Relaxed structures: Ia-3 In2O3(100) on P-31m SrSb2O6(10-12)

1 cell of In2O3(100) on 2 of SrSb2O6(10-12), with [010] along [1-210]; the film is strained by +4.5% and +4.2% in the plane and −4.3% along its normal. The learned potential PET-MAD placed the film on the substrate, for up to three pairs of terminations. DFT then relaxed up to 6 Å on each side of the interface, with the rest of the substrate held and the rest of the film rigid, and the same atoms of each slab alone.

The interface (64 In, 192 O, 32 Sb and 16 Sr atoms), relaxed in r2SCAN+rVV10:
304
Lattice="10.5722 0 0 0 10.603 0 0 0 53.76" pbc="T T F"
O 2.019 6.416 7.396
O 7.306 6.416 7.396
O 3.182 9.715 7.404
O 8.468 9.715 7.404
Sb 2.913 7.898 8.068
Sb 8.199 7.898 8.068
O 1.011 0.944 8.204
O 6.298 0.944 8.204
Sr 2.601 4.292 8.522
Sr 7.887 4.292 8.522
O 4.485 7.19 8.735
O 9.771 7.19 8.735
O 3.613 1.902 8.768
O 8.899 1.902 8.768
Sb 2.609 0.16 9.039
Sb 7.896 0.16 9.039
O 1.994 8.863 9.51
O 7.28 8.863 9.51
O 0.602 3.425 9.666
O 5.888 3.425 9.666
Sb 5.278 1.492 9.805
Sb 10.564 1.492 9.805
O 4.269 10.4 10.1
O 9.555 10.4 10.1
O 3.609 4.824 10.633
O 8.895 4.824 10.633
O 1.643 0.798 10.704
O 6.929 0.798 10.704
Sr 5.269 8.167 10.763
Sr 10.555 8.167 10.763
O 1.004 5.806 11.168
O 6.29 5.806 11.168
Sb 5.278 4.102 11.457
Sb 10.564 4.102 11.457
O 4.623 2.235 11.57
O 9.909 2.235 11.57
O 3.295 7.29 12.073
O 8.581 7.29 12.073
Sb 2.633 5.421 12.26
Sb 7.919 5.421 12.26
O 1.636 3.708 12.519
O 6.922 3.708 12.519
O 0.996 8.791 12.932
O 6.282 8.791 12.932
Sr 2.643 1.441 13.018
Sr 7.929 1.441 13.018
O 4.29 4.694 13.104
O 9.576 4.694 13.104
O 3.639 9.764 13.5
O 8.925 9.764 13.5
Sb 2.643 8.06 13.788
Sb 7.929 8.06 13.788
O 1.992 6.184 13.974
O 7.279 6.184 13.974
O 0.651 0.651 14.371
O 5.937 0.651 14.371
Sb 0 9.378 14.557
Sb 5.286 9.378 14.557
O 4.29 7.674 14.844
O 9.576 7.674 14.844
O 3.639 2.141 15.241
O 8.925 2.141 15.241
Sr 0 5.394 15.327
Sr 5.286 5.394 15.327
O 1.647 8.647 15.413
O 6.933 8.647 15.413
O 0.996 3.114 15.809
O 6.282 3.114 15.809
Sb 0 1.41 16.096
Sb 5.286 1.41 16.096
O 4.636 10.137 16.283
O 9.922 10.137 16.283
O 3.294 4.604 16.679
O 8.58 4.604 16.679
Sb 2.643 2.728 16.866
Sb 7.929 2.728 16.866
O 1.647 1.024 17.153
O 6.933 1.024 17.153
O 0.996 6.094 17.55
O 6.282 6.094 17.55
Sr 2.643 9.347 17.636
Sr 7.929 9.347 17.636
O 4.29 1.997 17.721
O 9.576 1.997 17.721
O 3.639 7.067 18.118
O 8.925 7.067 18.118
Sb 2.643 5.363 18.405
Sb 7.929 5.363 18.405
O 1.992 3.487 18.592
O 7.279 3.487 18.592
O 0.651 8.557 18.988
O 5.937 8.557 18.988
Sb 0 6.681 19.175
Sb 5.286 6.681 19.175
O 4.29 4.977 19.462
O 9.576 4.977 19.462
Sr 0 2.697 19.944
Sr 5.286 2.697 19.944
O 3.639 10.047 19.858
O 8.925 10.047 19.858
O 1.656 5.945 20.022
O 6.925 5.957 20.035
O 6.289 0.439 20.436
O 0.984 0.384 20.521
Sb 5.292 9.338 20.69
Sb 10.563 9.266 20.713
O 9.809 7.46 20.85
O 4.685 7.464 20.885
O 8.516 1.974 21.306
O 3.349 1.746 21.418
Sb 7.954 0.084 21.464
Sb 2.627 10.501 21.541
O 1.684 8.777 21.652
O 6.896 9.029 21.87
O 1.019 3.277 22.067
O 6.144 3.355 22.24
Sr 2.927 6.428 22.154
O 9.559 9.884 22.327
O 4.295 9.805 22.361
O 8.787 4.475 22.641
Sr 7.78 6.813 22.642
O 3.594 4.13 22.771
O 0.55 5.965 22.868
Sb 7.844 2.748 23.047
Sb 2.604 2.511 23.074
O 1.933 0.685 23.3
O 7.447 0.785 23.299
O 5.293 5.973 23.45
Sb 10.542 4.156 23.48
Sb 5.22 4.056 23.912
O 9.557 2.489 24.02
O 1.263 8.884 24.331
O 4.213 2.244 24.4
Sr 5.819 9.856 24.426
Sr 10.255 0.149 24.487
O 1.494 3.248 24.523
Sb 0.722 7.053 24.554
O 9.407 7.485 24.629
O 6.903 3.36 24.661
O 2.44 6.161 24.743
O 6.608 7.631 24.889
O 10.445 5.112 25.209
O 3.918 8.47 25.342
Sb 4.958 6.816 25.419
O 4.758 4.847 25.673
In 1.772 4.523 26.212
In 2.079 9.166 26.249
In 4.227 1.585 26.487
In 9.187 6.487 26.491
O 0.814 7.504 26.634
O 5.801 0.104 26.838
O 0.365 10.46 26.973
O 2.499 2.697 27.069
O 7.852 5.097 27.197
O 5.264 7.303 27.301
O 3.024 5.554 27.444
O 3.119 10.536 27.427
O 5.341 2.713 27.803
O 0.18 5.17 27.767
O 8.413 7.934 27.772
In 4.708 9.205 28.236
In 1.505 1.253 28.342
In 9.8 9.306 28.412
In 6.684 1.296 28.471
In 9.153 4.099 28.548
In 6.867 6.572 28.468
In 3.903 4.019 28.562
In 1.591 6.538 28.589
O 0.082 2.68 29.223
O 2.972 8.16 29.217
O 8.206 10.562 29.222
O 5.483 5.187 29.399
O 5.338 0.203 29.703
O 2.92 2.294 29.718
O 7.869 2.734 29.666
O 0.165 7.711 29.679
O 8.312 5.606 29.834
O 5.812 8.058 29.8
O 0.463 10.516 29.799
O 2.678 5.199 30.06
In 9.46 1.331 30.486
In 4.234 6.674 30.516
In 1.594 8.944 30.814
In 1.543 3.589 30.86
In 6.829 4.337 30.871
In 6.822 9.626 30.853
In 4.166 1.314 31.166
In 9.505 6.663 31.208
O 5.761 2.755 31.858
O 0.478 5.212 31.859
O 7.896 8.056 31.86
O 2.614 10.511 31.859
O 8.279 0.309 31.984
O 0.095 2.356 31.982
O 5.374 5.603 31.988
O 2.997 7.665 31.988
O 2.931 2.776 32.412
O 8.225 5.191 32.414
O 0.149 8.076 32.414
O 5.44 10.495 32.412
In 1.543 1.332 33.271
In 6.83 1.332 33.272
In 4.527 3.978 33.273
In 9.815 3.978 33.272
In 1.544 6.633 33.272
In 6.829 6.634 33.271
In 3.845 9.289 33.272
In 9.132 9.291 33.271
O 8.218 2.774 34.133
O 2.938 5.191 34.131
O 5.436 8.078 34.13
O 0.155 10.494 34.133
O 2.991 0.311 34.56
O 5.379 2.356 34.56
O 0.09 5.603 34.556
O 8.284 7.663 34.554
O 0.472 2.755 34.687
O 5.765 5.212 34.685
O 2.61 8.056 34.684
O 7.899 10.511 34.685
In 9.472 1.331 35.364
In 4.187 6.634 35.358
In 6.826 3.626 35.701
In 1.547 4.34 35.697
In 6.826 8.926 35.696
In 1.548 9.643 35.702
In 4.188 1.331 36.041
In 9.472 6.635 36.034
O 2.61 2.754 36.714
O 7.9 5.209 36.714
O 0.475 8.057 36.713
O 5.764 10.513 36.714
O 0.088 0.301 36.843
O 8.283 2.363 36.842
O 2.993 5.61 36.838
O 5.381 7.658 36.837
O 5.435 2.775 37.269
O 0.154 5.194 37.267
O 8.217 8.077 37.267
O 2.939 10.492 37.269
In 1.543 1.332 38.126
In 6.83 1.332 38.127
In 3.846 3.989 38.126
In 9.131 3.988 38.127
In 1.543 6.634 38.127
In 6.829 6.634 38.126
In 4.528 9.279 38.126
In 9.813 9.279 38.128
O 0.15 2.776 38.985
O 5.441 5.192 38.988
O 2.932 8.075 38.988
O 8.224 10.492 38.986
O 5.376 0.301 39.411
O 2.998 2.361 39.409
O 8.278 5.612 39.415
O 0.093 7.658 39.415
O 7.896 2.754 39.539
O 2.613 5.21 39.54
O 5.758 8.056 39.541
O 0.479 10.514 39.54
In 9.476 1.314 40.214
In 4.222 6.647 40.227
In 1.555 3.578 40.535
In 6.841 4.375 40.533
In 1.576 8.932 40.485
In 6.831 9.666 40.566
In 4.083 1.247 40.861
In 9.481 6.691 40.871
O 5.621 2.761 41.333
O 7.967 8.102 41.476
O 2.636 10.448 41.458
O 0.12 2.338 41.632
O 8.252 0.337 41.727
O 0.514 5.257 41.696
O 3.013 7.665 41.666
O 5.464 5.627 41.78
O 2.837 2.696 42.062
O 8.326 5.334 42.133
O 0.221 8.101 42.143
O 5.554 10.443 42.298
In 6.709 1.601 42.816
In 4.384 3.906 42.774
In 9.84 3.907 42.808
In 1.648 6.617 42.894
In 9.309 9.399 42.929
In 6.977 6.747 42.999
In 3.426 9.355 43.131
In 1.469 1.472 43.325
O 8.122 2.987 43.489
O 3.01 5.16 43.673
O 5.19 8.128 43.709
O 10.327 0.254 43.983
O 2.976 0.401 44.209
O 5.393 2.785 44.151
O 8.031 8.229 44.155
In 6.455 9.579 44.289
O 0.335 2.98 44.352
O 2.518 7.773 44.457
In 4.179 6.545 44.639
O 7.343 0.667 44.692
O 6.08 5.677 44.75
In 9.246 1.754 45.003
In 6.883 3.761 45.163
O 8.304 3.014 46.339

The strained slab of Ia-3 In2O3(100) alone (64 In and 96 O atoms), relaxed in r2SCAN+rVV10:
160
Lattice="10.5722 0 0 0 10.603 0 0 0 34.56" pbc="T T F"
O 0.067 4.974 6.64
In 1.477 4.208 7.818
In 9.695 6.22 7.983
O 2.286 2.299 8.235
In 4.186 1.429 8.31
O 1.017 7.309 8.303
O 5.84 0.194 8.523
O 8.025 4.989 8.628
In 1.926 8.992 8.703
O 2.953 5.179 8.847
O 5.387 7.574 8.783
O 0.351 10.336 8.842
O 8.615 7.717 8.998
O 5.331 2.791 9.333
O 3.18 10.459 9.273
O 0.228 4.981 9.49
In 6.887 6.496 9.634
In 4.944 9.225 9.848
In 1.403 1.22 9.985
In 6.712 1.353 10.076
In 9.634 9.173 10.05
In 3.974 4.061 10.213
In 9.083 4.057 10.168
In 1.646 6.364 10.171
O 2.804 8.134 10.69
O 0.035 2.633 10.833
O 8.147 10.476 10.832
O 5.522 5.278 10.917
O 2.886 2.34 11.212
O 5.361 0.318 11.323
O 7.843 2.71 11.292
O 8.244 5.629 11.345
O 0.11 7.63 11.256
O 5.713 8.146 11.548
O 0.398 10.477 11.519
O 2.739 5.208 11.656
In 9.452 1.284 12.103
In 4.278 6.728 12.111
In 1.52 3.598 12.444
In 6.804 4.396 12.437
In 1.532 8.909 12.415
In 6.79 9.654 12.495
In 4.14 1.325 12.748
In 9.457 6.657 12.761
O 5.75 2.764 13.439
O 0.467 5.221 13.44
O 7.885 8.065 13.441
O 2.603 10.52 13.44
O 8.268 0.318 13.565
O 0.084 2.365 13.563
O 5.363 5.612 13.569
O 2.986 7.673 13.568
O 2.92 2.784 13.993
O 8.214 5.199 13.995
O 0.138 8.085 13.995
O 5.429 10.504 13.993
In 1.532 1.341 14.852
In 6.819 1.341 14.853
In 4.516 3.986 14.854
In 9.803 3.987 14.852
In 1.533 6.642 14.853
In 6.818 6.643 14.852
In 3.834 9.298 14.853
In 9.121 9.3 14.852
O 8.207 2.783 15.714
O 2.927 5.199 15.712
O 5.425 8.087 15.711
O 0.144 10.502 15.714
O 2.98 0.319 16.141
O 5.368 2.365 16.141
O 0.079 5.612 16.137
O 8.273 7.672 16.135
O 0.461 2.764 16.268
O 5.754 5.221 16.266
O 2.599 8.064 16.265
O 7.888 10.52 16.266
In 9.46 1.34 16.945
In 4.176 6.643 16.939
In 6.815 3.634 17.282
In 1.535 4.349 17.278
In 6.815 8.935 17.277
In 1.537 9.651 17.283
In 4.176 1.34 17.622
In 9.461 6.644 17.615
O 2.599 2.763 18.295
O 7.889 5.218 18.295
O 0.464 8.066 18.294
O 5.753 10.522 18.295
O 0.077 0.31 18.423
O 8.272 2.372 18.423
O 2.982 5.619 18.419
O 5.37 7.667 18.418
O 5.424 2.784 18.85
O 0.143 5.202 18.847
O 8.206 8.086 18.847
O 2.928 10.501 18.85
In 1.532 1.341 19.707
In 6.819 1.341 19.708
In 3.835 3.998 19.707
In 9.12 3.997 19.707
In 1.532 6.642 19.708
In 6.818 6.643 19.706
In 4.517 9.288 19.707
In 9.802 9.288 19.709
O 0.139 2.785 20.566
O 5.43 5.201 20.569
O 2.921 8.084 20.569
O 8.213 10.501 20.567
O 5.365 0.31 20.992
O 2.987 2.37 20.99
O 8.267 5.621 20.996
O 0.082 7.667 20.996
O 7.885 2.763 21.12
O 2.602 5.218 21.121
O 5.747 8.065 21.122
O 0.468 10.522 21.121
In 9.465 1.323 21.795
In 4.211 6.656 21.808
In 1.543 3.586 22.116
In 6.83 4.384 22.114
In 1.565 8.941 22.066
In 6.82 9.675 22.148
In 4.072 1.256 22.442
In 9.47 6.7 22.452
O 5.61 2.77 22.914
O 2.624 10.457 23.039
O 7.956 8.111 23.056
O 0.109 2.346 23.213
O 3.002 7.674 23.247
O 8.241 0.346 23.308
O 0.503 5.266 23.277
O 5.453 5.636 23.361
O 2.826 2.705 23.643
O 8.315 5.343 23.714
O 0.21 8.11 23.723
O 5.543 10.452 23.879
In 6.698 1.61 24.397
In 4.372 3.915 24.355
In 9.829 3.916 24.389
In 1.637 6.626 24.475
In 9.298 9.408 24.51
In 6.966 6.756 24.58
In 3.414 9.364 24.712
In 1.458 1.481 24.906
O 8.111 2.996 25.07
O 2.999 5.169 25.254
O 5.178 8.137 25.29
O 10.316 0.263 25.564
O 5.382 2.794 25.732
O 8.02 8.238 25.736
O 2.965 0.409 25.79
O 0.324 2.989 25.933
In 6.443 9.587 25.87
O 2.507 7.782 26.038
In 4.168 6.554 26.22
O 7.332 0.676 26.273
O 6.069 5.686 26.331
In 9.235 1.762 26.584
In 6.871 3.77 26.744
O 8.293 3.023 27.92

The interface (64 In, 192 O, 32 Sb and 16 Sr atoms), relaxed in r2SCAN+rVV10:
304
Lattice="10.5722 0 0 0 10.603 0 0 0 53.76" pbc="T T F"
O 2.019 6.416 6.631
O 7.306 6.416 6.631
O 3.182 9.715 6.639
O 8.468 9.715 6.639
Sb 2.913 7.898 7.303
Sb 8.199 7.898 7.303
O 1.011 0.944 7.44
O 6.298 0.944 7.44
Sr 2.601 4.292 7.758
Sr 7.887 4.292 7.758
O 3.613 1.902 8.004
O 8.899 1.902 8.004
O 4.485 7.19 7.97
O 9.771 7.19 7.97
Sb 2.609 0.16 8.274
Sb 7.896 0.16 8.274
O 1.994 8.863 8.746
O 7.28 8.863 8.746
O 0.602 3.425 8.901
O 5.888 3.425 8.901
Sb 5.278 1.492 9.041
Sb 10.564 1.492 9.041
O 4.269 10.4 9.335
O 9.555 10.4 9.335
O 1.643 0.798 9.94
O 6.929 0.798 9.94
O 3.609 4.824 9.869
O 8.895 4.824 9.869
Sr 5.269 8.167 9.998
Sr 10.555 8.167 9.998
O 1.004 5.806 10.404
O 6.29 5.806 10.404
Sb 5.278 4.102 10.692
Sb 10.564 4.102 10.692
O 4.623 2.235 10.806
O 9.909 2.235 10.806
O 3.295 7.29 11.308
O 8.581 7.29 11.308
Sb 2.633 5.421 11.496
Sb 7.919 5.421 11.496
O 1.636 3.708 11.754
O 6.922 3.708 11.754
O 0.996 8.791 12.168
O 6.282 8.791 12.168
Sr 2.643 1.441 12.254
Sr 7.929 1.441 12.254
O 4.29 4.694 12.339
O 9.576 4.694 12.339
O 3.639 9.764 12.736
O 8.925 9.764 12.736
Sb 2.643 8.06 13.023
Sb 7.929 8.06 13.023
O 1.992 6.184 13.21
O 7.279 6.184 13.21
O 0.651 0.651 13.606
O 5.937 0.651 13.606
Sb 0 9.378 13.793
Sb 5.286 9.378 13.793
O 4.29 7.674 14.08
O 9.576 7.674 14.08
O 3.639 2.141 14.476
O 8.925 2.141 14.476
Sr 0 5.394 14.562
Sr 5.286 5.394 14.562
O 1.647 8.647 14.648
O 6.933 8.647 14.648
O 0.996 3.114 15.045
O 6.282 3.114 15.045
Sb 0 1.41 15.332
Sb 5.286 1.41 15.332
O 4.636 10.137 15.518
O 9.922 10.137 15.518
O 3.294 4.604 15.915
O 8.58 4.604 15.915
Sb 2.643 2.728 16.101
Sb 7.929 2.728 16.101
O 1.647 1.024 16.389
O 6.933 1.024 16.389
O 0.996 6.094 16.785
O 6.282 6.094 16.785
Sr 2.643 9.347 16.871
Sr 7.929 9.347 16.871
O 4.29 1.997 16.957
O 9.576 1.997 16.957
O 3.639 7.067 17.354
O 8.925 7.067 17.354
Sb 2.643 5.363 17.641
Sb 7.929 5.363 17.641
O 1.992 3.487 17.827
O 7.279 3.487 17.827
O 0.651 8.557 18.224
O 5.937 8.557 18.224
Sb 0 6.681 18.41
Sb 5.286 6.681 18.41
O 4.29 4.977 18.698
O 9.576 4.977 18.698
O 3.639 10.047 19.094
O 8.925 10.047 19.094
Sr 0 2.697 19.18
Sr 5.286 2.697 19.18
O 1.644 5.945 19.26
O 6.939 5.96 19.267
O 6.298 0.397 19.623
O 0.984 0.442 19.664
Sb 0.002 9.32 19.93
Sb 5.289 9.305 19.924
O 9.952 7.439 20.143
O 4.604 7.451 20.105
O 8.533 1.881 20.617
O 3.287 1.956 20.596
Sb 7.906 0.016 20.721
Sb 2.65 0.083 20.692
O 6.909 8.914 21.028
O 1.632 8.987 21.027
O 1.003 3.261 21.501
O 6.247 3.385 21.544
Sr 2.629 6.658 21.498
O 4.331 10.025 21.475
Sr 8.036 6.609 21.617
O 9.551 9.859 21.554
O 8.936 4.246 22.072
O 3.65 4.376 22.146
Sb 7.866 2.595 22.388
Sb 2.683 2.654 22.398
O 2.124 0.713 22.514
O 7.221 0.689 22.487
O 0.737 5.656 22.874
O 6.093 5.875 22.944
Sb 10.553 3.801 23.133
O 3.998 7.89 23.083
Sb 5.317 4.019 23.226
O 9.531 2.075 23.378
O 4.315 2.259 23.464
Sr 0.157 10.351 23.563
Sr 5.191 10.365 23.57
O 8.959 7.288 23.827
O 1.576 3.04 24.013
O 6.892 3.128 24.039
Sb 5.017 6.916 24.281
O 1.047 8.321 24.336
Sb 0.072 6.727 24.367
O 9.771 4.585 24.764
O 4.58 5.045 24.78
O 6.19 8.401 24.875
O 1.048 5.931 25.866
O 4.025 7.501 25.906
In 10.466 4.327 26.704
In 5.506 8.68 26.867
In 2.646 6.525 27.078
In 7.94 1.27 27.377
O 6.14 0.078 27.459
O 9.743 2.434 27.533
O 4.119 5.228 27.925
O 9.166 5.377 27.944
O 1.258 7.902 27.943
O 6.85 7.648 28.031
O 1.325 4.951 28.318
O 9.053 10.486 28.441
O 6.854 2.597 28.504
O 4.134 8.126 28.52
In 0.021 6.536 29.075
In 5.368 6.5 29.141
In 5.43 1.218 29.233
In 10.491 1.236 29.235
In 8.276 3.999 29.214
In 2.972 4.106 29.267
In 2.419 8.953 29.316
In 7.718 9.061 29.274
O 1.449 2.604 30.002
O 3.908 10.488 30.016
O 6.697 5.106 30.1
O 9.293 7.934 30.092
O 4.26 2.682 30.368
O 1.099 10.384 30.378
O 6.793 0.141 30.464
O 9.145 2.305 30.477
O 3.9 5.533 30.591
O 1.479 7.486 30.587
O 9.526 5.113 30.679
O 6.473 7.945 30.745
In 2.683 1.236 31.226
In 7.988 6.513 31.323
In 0.029 3.541 31.627
In 5.346 4.249 31.606
In 0.04 8.785 31.609
In 5.345 9.505 31.631
In 7.971 1.222 31.956
In 2.69 6.518 32.026
O 6.399 2.643 32.637
O 1.11 5.099 32.638
O 4.264 7.943 32.638
O 9.546 10.398 32.638
O 3.881 0.196 32.763
O 1.493 2.244 32.761
O 6.786 5.49 32.767
O 9.163 7.552 32.766
O 9.229 2.663 33.191
O 3.935 5.078 33.193
O 1.439 7.964 33.193
O 6.72 10.383 33.191
In 0.045 1.22 34.05
In 5.33 6.521 34.05
In 3.028 9.178 34.05
In 5.33 1.22 34.051
In 2.346 3.865 34.05
In 7.633 3.865 34.052
In 0.044 6.521 34.051
In 8.315 9.177 34.051
O 3.942 2.662 34.912
O 9.222 5.078 34.91
O 6.724 7.966 34.909
O 1.433 10.381 34.912
O 9.169 0.198 35.339
O 6.781 2.244 35.339
O 1.498 5.49 35.335
O 3.876 7.55 35.333
O 1.115 2.643 35.465
O 6.395 5.1 35.464
O 9.55 7.943 35.463
O 4.261 10.399 35.464
In 2.688 1.219 36.143
In 7.973 6.521 36.136
In 5.334 3.513 36.48
In 0.041 4.228 36.476
In 5.334 8.814 36.474
In 0.04 9.53 36.481
In 7.972 1.219 36.82
In 2.688 6.522 36.813
O 9.55 2.642 37.493
O 4.26 5.097 37.493
O 1.113 7.944 37.492
O 6.396 10.401 37.493
O 1.5 0.189 37.621
O 3.877 2.251 37.621
O 9.167 5.498 37.617
O 6.779 7.545 37.616
O 6.725 2.663 38.047
O 1.433 5.081 38.045
O 3.943 7.965 38.045
O 9.221 10.38 38.048
In 0.044 1.22 38.905
In 5.33 1.22 38.906
In 3.029 3.875 38.905
In 8.314 3.877 38.904
In 0.044 6.521 38.906
In 5.331 6.521 38.904
In 2.347 9.167 38.907
In 7.632 9.167 38.905
O 1.438 2.664 39.764
O 6.719 5.08 39.767
O 9.228 7.963 39.767
O 3.936 10.38 39.764
O 6.784 0.189 40.19
O 9.162 2.249 40.188
O 3.882 5.5 40.194
O 1.495 7.545 40.194
O 4.264 2.642 40.318
O 9.547 5.097 40.319
O 6.402 7.944 40.32
O 1.109 10.401 40.318
In 2.687 1.219 40.939
In 7.975 6.521 40.988
In 0.021 3.475 41.331
In 5.356 9.566 41.334
In 5.321 4.201 41.363
In 0.054 8.842 41.363
In 7.975 1.22 41.615
In 2.688 6.52 41.71
O 6.491 2.645 42.235
O 9.459 10.399 42.239
O 3.951 0.271 42.357
O 1.425 2.169 42.358
O 6.809 5.452 42.511
O 9.143 7.59 42.508
O 1.101 4.996 42.586
O 4.28 8.046 42.584
O 9.267 2.619 42.882
O 3.909 5.245 42.934
O 1.471 7.796 42.936
O 6.688 10.425 42.881
In 2.341 3.584 43.668
In 7.682 3.732 43.719
In 10.534 6.475 43.684
In 5.416 6.569 43.684
In 8.273 9.31 43.722
In 3.038 9.457 43.667
In 0.004 1.234 43.833
In 5.375 1.202 43.832
O 4.176 2.891 44.154
O 1.205 10.151 44.153
O 9.115 5.097 44.505
O 6.836 7.947 44.503
O 9.204 0.006 45.06
O 1.285 2.446 45.092
O 6.75 2.435 45.053
O 4.097 10.593 45.094
O 6.138 5.382 45.42
In 7.974 6.522 45.423
O 9.807 7.673 45.412
In 5.192 3.515 45.919
In 0.194 9.531 45.92
In 2.693 1.22 46.175
O 3.857 2.653 47.108
O 1.525 10.395 47.112

The strained slab of Ia-3 In2O3(100) alone (64 In and 96 O atoms), relaxed in r2SCAN+rVV10:
160
Lattice="10.5722 0 0 0 10.603 0 0 0 34.56" pbc="T T F"
O 1.508 5.074 6.664
O 3.84 7.961 6.656
In 2.673 6.52 7.566
In 5.171 8.827 7.847
In 0.175 4.21 7.852
O 6.121 0.079 8.341
In 7.957 1.217 8.303
O 9.794 2.356 8.342
O 4.073 5.306 8.672
O 9.193 5.3 8.711
O 1.27 7.732 8.672
O 6.722 7.738 8.713
O 6.839 2.62 9.281
O 9.075 10.417 9.281
O 1.179 4.832 9.623
O 4.16 8.203 9.613
In 5.355 6.507 9.93
In 10.559 6.531 9.928
In 8.256 4.003 10.045
In 7.657 9.036 10.046
In 10.505 1.173 10.078
In 5.409 1.261 10.077
In 3.026 4.161 10.087
In 2.317 8.877 10.088
O 1.45 2.482 10.817
O 3.891 10.553 10.82
O 6.67 5.119 10.879
O 9.243 7.919 10.879
O 4.263 2.745 11.178
O 1.079 10.293 11.18
O 6.785 0.149 11.263
O 9.128 2.285 11.262
O 3.932 5.574 11.402
O 1.408 7.465 11.401
O 9.444 5.095 11.53
O 6.466 7.943 11.529
In 2.67 1.218 12.043
In 7.956 6.519 12.139
In 0.038 3.537 12.391
In 5.338 4.264 12.423
In 0.001 8.774 12.422
In 5.301 9.502 12.393
In 7.955 1.219 12.769
In 2.669 6.519 12.82
O 6.38 2.641 13.44
O 1.091 5.097 13.441
O 4.245 7.941 13.441
O 9.527 10.396 13.441
O 3.862 0.194 13.565
O 1.474 2.242 13.564
O 6.767 5.488 13.569
O 9.144 7.55 13.569
O 9.21 2.661 13.993
O 3.917 5.076 13.996
O 1.42 7.962 13.996
O 6.701 10.38 13.993
In 0.026 1.218 14.852
In 5.312 1.218 14.854
In 2.327 3.863 14.853
In 7.614 3.863 14.855
In 0.025 6.519 14.854
In 5.312 6.519 14.853
In 3.009 9.176 14.852
In 8.296 9.175 14.853
O 3.923 2.659 15.715
O 9.204 5.076 15.713
O 6.706 7.963 15.712
O 1.414 10.379 15.715
O 9.15 0.196 16.142
O 6.762 2.242 16.142
O 1.479 5.488 16.138
O 3.857 7.548 16.136
O 1.097 2.64 16.268
O 6.376 5.097 16.267
O 9.531 7.941 16.265
O 4.243 10.396 16.267
In 2.67 1.216 16.945
In 7.954 6.519 16.939
In 5.315 3.511 17.283
In 0.023 4.225 17.279
In 5.315 8.812 17.277
In 0.021 9.528 17.284
In 7.954 1.216 17.623
In 2.669 6.52 17.616
O 9.531 2.64 18.296
O 4.241 5.095 18.296
O 1.094 7.942 18.294
O 6.378 10.399 18.295
O 1.481 0.186 18.424
O 3.858 2.248 18.424
O 9.148 5.495 18.42
O 6.76 7.543 18.419
O 1.415 5.079 18.848
O 3.924 7.962 18.848
O 6.706 2.66 18.85
O 9.203 10.377 18.851
In 0.026 1.218 19.707
In 5.311 1.217 19.708
In 3.01 3.873 19.708
In 8.295 3.875 19.707
In 0.026 6.519 19.708
In 5.312 6.519 19.707
In 2.328 9.164 19.709
In 7.613 9.165 19.708
O 1.419 2.662 20.567
O 6.7 5.077 20.57
O 9.209 7.961 20.569
O 3.917 10.377 20.567
O 6.765 0.186 20.993
O 9.143 2.247 20.991
O 3.864 5.497 20.997
O 1.476 7.543 20.997
O 4.245 2.639 21.12
O 9.529 5.095 21.122
O 6.383 7.942 21.123
O 1.09 10.399 21.121
In 2.668 1.217 21.742
In 7.956 6.518 21.791
In 0.002 3.473 22.134
In 5.337 9.564 22.136
In 5.302 4.199 22.166
In 0.035 8.84 22.166
In 7.956 1.217 22.418
In 2.669 6.518 22.513
O 6.472 2.643 23.038
O 9.441 10.396 23.041
O 3.933 0.269 23.16
O 1.406 2.167 23.16
O 6.79 5.45 23.314
O 9.125 7.588 23.311
O 1.082 4.994 23.389
O 4.261 8.044 23.386
O 9.248 2.616 23.684
O 3.89 5.242 23.737
O 1.452 7.794 23.738
O 6.67 10.423 23.684
In 2.323 3.581 24.47
In 7.663 3.73 24.522
In 10.515 6.473 24.486
In 5.397 6.567 24.487
In 8.254 9.308 24.525
In 3.019 9.455 24.47
In 5.356 1.2 24.634
In 10.557 1.232 24.636
O 4.157 2.889 24.957
O 1.186 10.148 24.955
O 9.096 5.095 25.308
O 6.817 7.945 25.306
O 9.186 0.004 25.862
O 1.266 2.443 25.895
O 6.731 2.432 25.856
O 4.078 10.591 25.896
O 6.119 5.38 26.223
In 7.955 6.52 26.226
O 9.788 7.67 26.215
In 5.173 3.513 26.722
In 0.175 9.528 26.723
In 2.674 1.217 26.978
O 3.838 2.651 27.911
O 1.506 10.392 27.914
